Relaxed surfaces of Ba2Ag5Sn3 (P4mm)

Miller indices refer to the conventional cell with roughly a = 4.8 Å, c = 11.2 Å. A slab's termination, or an adsorbate's site, needn't be the most stable one. Unless it was free, the lattice is the bulk crystal's, which may come from another functional.

A (103) slab (20 Ag, 8 Ba and 12 Sn atoms), relaxed in r2SCAN+rVV10 with the first 20 atoms held:
40
Lattice="4.9203 0 0 0 18.2978 0 0 0 25.9909" pbc="T T F"
Ag 2.46 7.97 10.808
Ag 0 17.129 10.822
Sn 0 14.315 11.143
Sn 2.46 5.319 11.352
Ba 0 2.416 11.552
Ba 2.46 11.578 11.57
Ag 0 8.738 11.857
Sn 2.46 17.951 11.943
Ag 0 5.985 12.261
Ag 2.46 15.145 12.276
Ag 2.46 4.001 13.715
Ag 0 13.16 13.729
Sn 0 10.346 14.051
Sn 2.46 1.35 14.259
Ba 2.46 7.609 14.478
Ba 0 16.744 14.459
Ag 0 4.769 14.764
Sn 2.46 13.981 14.851
Ag 0 2.016 15.169
Ag 2.46 11.175 15.183
Ag 2.46 11.789 8.302
Sn 0 18.172 8.279
Ag 0 2.614 8.374
Sn 2.46 9.106 8.355
Ba 0 6.468 8.705
Ba 2.46 15.579 8.723
Sn 2.46 3.784 8.878
Ag 0 12.754 8.952
Ag 2.46 0.949 9.171
Ag 0 9.98 9.208
Ag 2.46 18.063 16.694
Ag 0 8.953 16.863
Sn 0 6.126 17.133
Ba 2.46 3.477 17.326
Ba 0 12.685 17.325
Sn 2.46 15.355 17.423
Ag 0 0.859 17.586
Ag 2.46 7.301 17.629
Sn 2.46 10.049 17.675
Ag 0 16.444 17.731

A (103) slab (20 Ag, 8 Ba and 12 Sn atoms), relaxed in r2SCAN+rVV10 with the first 14 atoms held:
40
Lattice="4.9203 0 0 0 18.2978 0 0 0 27.4448" pbc="T T F"
Ag 0 2.801 12.276
Ag 2.46 11.939 12.261
Sn 0 18.284 12.597
Sn 2.46 9.288 12.805
Ba 0 6.385 13.005
Ba 2.46 15.548 13.024
Ag 0 12.708 13.31
Sn 2.46 3.622 13.397
Ag 2.46 0.816 13.729
Ag 0 9.955 13.715
Ag 2.46 7.97 15.169
Ag 0 17.129 15.183
Sn 0 14.315 15.505
Sn 2.46 5.319 15.713
Ag 0 17.033 7.928
Ag 2.46 16.051 9.11
Sn 0 3.835 9.736
Ag 0 6.588 9.838
Sn 2.46 13.382 9.885
Ba 2.46 1.135 10.071
Ba 0 10.496 10.157
Sn 2.46 7.79 10.316
Ag 0 16.603 10.511
Ag 2.46 4.941 10.571
Ag 0 13.876 10.85
Ba 2.46 11.564 15.723
Ba 0 2.333 15.75
Ag 0 8.386 16.261
Ag 2.46 15.424 16.361
Sn 2.46 18.184 16.384
Ag 0 5.306 17.196
Ag 2.46 3.871 18.051
Ag 0 12.844 18.135
Sn 0 9.999 18.475
Ba 2.46 7.428 18.678
Ba 0 16.782 18.741
Sn 2.46 14.052 18.757
Ag 0 2.695 18.927
Ag 2.46 11.269 18.852
Sn 2.46 1.258 18.965

A (102) slab (15 Ag, 6 Ba and 9 Sn atoms), relaxed in r2SCAN+rVV10 with the first 13 atoms held:
30
Lattice="4.9203 0 0 0 14.6206 0 0 0 26.7468" pbc="T T F"
Ag 2.46 13.286 11.539
Ba 2.46 2.354 11.569
Ag 2.46 5.989 11.551
Ag 0 14.248 12.414
Sn 2.46 10.796 12.599
Ag 0 4.333 13.37
Ba 0 7.991 13.373
Ag 0 11.631 13.358
Sn 0 1.639 14.245
Sn 2.46 5.361 14.306
Ag 2.46 2.677 15.19
Ag 2.46 9.975 15.178
Ba 2.46 13.663 15.208
Ag 2.46 1.822 8.314
Ag 0 2.861 8.914
Sn 2.46 13.846 8.876
Ag 0 0.207 9.622
Ba 0 11.339 9.802
Ag 0 7.552 10.162
Sn 0 4.878 10.649
Sn 2.46 8.712 10.592
Ag 0 11.089 16.054
Sn 2.46 7.368 16.478
Ag 0 8.444 16.751
Ba 0 4.63 16.97
Ag 0 0.92 17.273
Sn 2.46 2.176 17.885
Sn 0 12.831 18.156
Ag 2.46 14.1 18.347
Ba 2.46 10.334 18.566

A (104) slab (25 Ag, 10 Ba and 15 Sn atoms), relaxed in r2SCAN+rVV10 with the first 15 atoms held:
50
Lattice="4.9203 0 0 0 22.4561 0 0 0 27.695" pbc="T T F"
Ag 2.46 15.119 12.638
Ag 2.46 3.899 12.654
Sn 2.46 6.725 12.687
Ba 0 9.515 12.657
Sn 2.46 12.42 12.835
Ag 0 1.743 13.838
Ag 0 12.963 13.823
Ag 0 15.745 13.778
Sn 0 21.367 13.793
Ba 2.46 18.598 13.862
Ba 0 5.203 15.026
Ag 2.46 10.807 15.008
Ag 2.46 22.043 15.023
Sn 2.46 2.412 15.057
Sn 2.46 8.107 15.204
Ba 0 18.383 8.247
Ag 2.46 1.084 8.327
Sn 2.46 20.817 8.305
Ag 0 21.867 8.829
Ag 0 2.139 8.986
Ba 2.46 4.798 9.207
Sn 0 7.371 9.213
Ag 0 10.103 9.553
Ag 2.46 8.397 10.106
Sn 2.46 11.233 10.183
Sn 2.46 16.515 10.281
Ba 0 13.871 10.438
Ag 2.46 19.213 10.54
Ag 0 20.204 11.265
Ag 0 17.32 11.418
Ba 2.46 0.462 11.538
Sn 0 3.215 11.453
Ag 0 5.961 11.616
Ag 0 8.942 16.006
Ba 2.46 14.253 16.001
Ag 0 11.638 16.239
Sn 0 16.953 16.419
Ag 0 19.812 16.357
Ag 2.46 18.124 17.1
Ba 0 0.902 17.38
Ag 2.46 6.207 17.366
Sn 2.46 20.768 17.432
Sn 2.46 3.466 17.793
Ag 0 7.267 18.136
Ag 0 4.544 18.232
Ba 2.46 9.746 18.51
Ag 0 15.084 18.583
Sn 0 12.333 18.862
Sn 2.46 16.358 19.142
Ag 2.46 13.551 19.154

A (113) slab (25 Ag, 10 Ba and 15 Sn atoms), relaxed in r2SCAN+rVV10 with the first 20 atoms held:
50
Lattice="6.9584 0 0 3.4792 15.0288 0 0 0 28.0537" pbc="T T F"
Sn 3.479 6.826 11.729
Ag 1.74 4.618 12.016
Ag 5.219 4.618 12.016
Sn 3.479 2.4 12.292
Ba 6.958 7.774 12.644
Ag 3.479 13.056 12.906
Ag 5.219 10.912 13.255
Ag 8.698 10.912 13.255
Sn 3.479 8.892 13.723
Ba 6.958 14.097 13.912
Sn 6.958 4.41 14.233
Ag 1.74 2.202 14.519
Ag 5.219 2.202 14.519
Sn 3.479 15.013 14.796
Ba 3.479 5.358 15.147
Ag 6.958 10.639 15.41
Ag 5.219 8.496 15.758
Ag 8.698 8.496 15.758
Sn 6.958 6.476 16.227
Ba 3.479 11.681 16.415
Sn 3.478 13.908 8.212
Ag 6.957 2.228 8.282
Ag 2.13 0.506 8.425
Ag 4.825 0.506 8.422
Ba 3.479 3.837 8.976
Sn 6.96 9.298 9.224
Sn 6.958 4.571 9.725
Ag 5.5 6.957 9.813
Ag 8.417 6.956 9.813
Ba 3.48 10.181 10.015
Ag 4.952 13.305 10.521
Ag 8.964 13.304 10.522
Ag 3.48 0.213 10.737
Sn 6.958 11.468 11.154
Ba 6.958 1.425 11.465
Sn 3.479 2.062 16.75
Ag 5.187 14.887 17.022
Ag 8.73 14.887 17.022
Sn 6.958 12.656 17.358
Ba 6.959 3.042 17.708
Ag 3.479 8.411 17.938
Ag 2.001 6.04 18.079
Ag 4.958 6.041 18.079
Ba 6.957 9.276 18.908
Sn 3.481 3.903 18.982
Ag 4.935 12.503 19.228
Ag 8.982 12.505 19.228
Sn 3.48 14.891 19.287
Sn 3.478 10.24 19.91
Ba 3.479 0.424 19.985
